Relaxed structures: I41/a BaWO4(101) on I4/mmm KAgO(110)

1 cell of BaWO4(101) on 1 of KAgO(110), with [010] along [001]; the film is strained by +0.5% and −3.6% in the plane and +2.1% along its normal. The learned potential PET-MAD placed the film on the substrate, for up to three pairs of terminations. DFT then relaxed up to 6 Å on each side of the interface, with the rest of the substrate held and the rest of the film rigid, and the same atoms of each slab alone.

The interface (12 Ag, 8 Ba, 12 K, 44 O and 8 W atoms), relaxed in r2SCAN+rVV10:
84
Lattice="5.4058 0 0 2.7029 6.9104 0 0 0 53.76" pbc="T T F"
K 5.409 2.284 6.733
K 2.707 4.626 6.736
O 2.706 2.049 7.016
O 5.41 4.86 7.013
Ag 5.407 6.909 7.007
Ag 2.705 2.085 9.064
Ag 5.408 4.83 9.062
Ag 2.703 0 11.129
O 2.703 2.047 11.109
O 5.406 4.864 11.109
K 5.406 2.214 11.276
K 2.703 4.697 11.276
K 2.703 2.214 13.759
K 5.406 4.697 13.759
Ag 0 0 13.906
O 5.406 2.047 13.926
O 2.703 4.864 13.926
Ag 5.406 2.067 15.973
Ag 2.703 4.843 15.973
Ag 0 0 18.04
O 5.406 2.047 18.02
O 2.703 4.864 18.02
K 2.703 2.214 18.186
K 5.406 4.697 18.186
K 5.42 2.212 20.655
K 2.691 4.722 20.684
O 5.394 4.894 20.74
Ag 2.706 0.034 20.853
O 2.719 2.084 20.949
Ag 5.353 4.754 22.771
Ag 2.769 2.107 23.003
Ag 5.43 6.765 24.738
O 5.331 4.755 24.796
O 2.795 1.902 25.092
K 5.48 2.3 25.069
K 2.663 4.657 25.839
O 6.385 3.269 27.541
Ba 2.581 1.099 27.616
O 4.607 5.494 27.997
O 7.396 6.516 28.354
W 5.286 4.03 28.715
O 3.934 2.885 28.964
O 1.129 1.182 29.851
W 8.023 6.799 29.994
O 6.103 4.355 30.277
O 3.367 5.392 30.808
O 3.989 0.489 31.018
Ba 2.646 2.814 31.357
Ba 5.38 5.667 32.654
O 1.252 1.024 32.903
O 4.673 3.09 33.185
O 1.975 4.119 33.653
W 5.383 1.656 33.979
O 4.104 0.436 34.214
O 3.956 5.713 35.02
W 2.676 4.493 35.254
O 6.083 2.03 35.58
O 3.386 3.058 36.048
O 6.808 5.125 36.331
Ba 2.679 0.482 36.578
Ba 5.38 3.369 37.883
O 3.955 5.636 38.132
O 4.673 0.792 38.415
O 1.975 1.821 38.882
W 2.68 6.269 39.208
O 6.807 5.048 39.443
O 3.956 3.415 40.249
W 2.676 2.195 40.483
O 3.381 6.643 40.809
O 3.386 0.761 41.277
O 1.402 2.827 41.56
Ba 5.382 5.094 41.807
Ba 5.422 1.027 43.115
O 3.987 3.295 43.336
O 7.44 5.377 43.647
O 4.719 6.467 44.293
W 2.721 3.923 44.421
O 1.4 2.738 44.628
O 4.186 1.001 45.582
W 5.513 6.791 45.87
O 3.409 4.147 46.033
O 6.114 5.304 46.62
Ba 5.551 2.812 46.902
O 1.736 0.715 47.006

The slab of I4/mmm KAgO(110) alone (12 Ag, 12 K and 12 O atoms), relaxed in r2SCAN+rVV10:
36
Lattice="5.4058 0 0 2.7029 6.9104 0 0 0 32" pbc="T T F"
K 5.409 2.284 6.764
K 2.707 4.626 6.766
O 2.706 2.049 7.047
O 5.41 4.86 7.044
Ag 5.407 6.909 7.037
Ag 2.705 2.085 9.095
Ag 5.408 4.83 9.092
O 2.703 2.047 11.14
O 5.406 4.864 11.14
Ag 2.703 0 11.16
K 5.406 2.214 11.307
K 2.703 4.697 11.307
K 2.703 2.214 13.79
K 5.406 4.697 13.79
Ag 0 0 13.936
O 5.406 2.047 13.957
O 2.703 4.864 13.957
Ag 5.406 2.067 16.003
Ag 2.703 4.843 16.003
Ag 0 0 18.07
O 5.406 2.047 18.05
O 2.703 4.864 18.05
K 2.703 2.214 18.217
K 5.406 4.697 18.217
K 5.412 2.218 20.697
K 2.713 4.697 20.695
Ag 2.712 0.003 20.841
O 2.709 2.051 20.861
O 5.415 4.866 20.86
Ag 2.708 2.067 22.909
Ag 5.412 4.848 22.908
Ag 2.706 0.001 24.96
O 2.706 2.046 24.96
O 5.409 4.867 24.959
K 5.409 2.289 25.196
K 2.707 4.624 25.203

The strained slab of I41/a BaWO4(101) alone (8 Ba, 32 O and 8 W atoms), relaxed in r2SCAN+rVV10:
48
Lattice="5.4058 0 0 2.7029 6.9104 0 0 0 33.6" pbc="T T F"
O 6.325 3.149 7.081
Ba 2.514 1.053 7.199
O 4.652 5.463 7.492
O 7.355 6.622 8.014
W 5.25 3.968 8.229
O 3.87 2.853 8.505
O 1.236 1.146 9.431
W 8.037 6.854 9.629
O 6.048 4.293 9.8
O 3.328 5.399 10.391
O 4.057 0.567 10.702
Ba 2.643 2.846 10.934
Ba 5.381 5.68 12.229
O 1.253 1.037 12.478
O 4.674 3.103 12.76
O 1.976 4.131 13.228
W 5.384 1.669 13.554
O 4.105 0.449 13.789
O 3.957 5.725 14.595
W 2.677 4.506 14.829
O 6.084 2.043 15.155
O 3.387 3.071 15.623
O 6.809 5.138 15.906
Ba 2.68 0.495 16.153
Ba 5.381 3.382 17.458
O 3.956 5.649 17.707
O 4.674 0.805 17.989
O 1.976 1.834 18.457
W 2.681 6.282 18.783
O 6.808 5.061 19.018
O 3.957 3.428 19.824
W 2.677 2.208 20.058
O 3.381 6.656 20.384
O 3.387 0.773 20.852
O 1.403 2.84 21.135
Ba 5.383 5.107 21.382
Ba 5.423 1.04 22.69
O 3.988 3.308 22.91
O 7.441 5.39 23.222
O 4.72 6.479 23.867
W 2.722 3.936 23.996
O 1.401 2.751 24.203
O 4.187 1.014 25.157
W 5.513 6.804 25.445
O 3.409 4.16 25.608
O 6.115 5.317 26.195
Ba 5.552 2.825 26.477
O 1.737 0.728 26.581
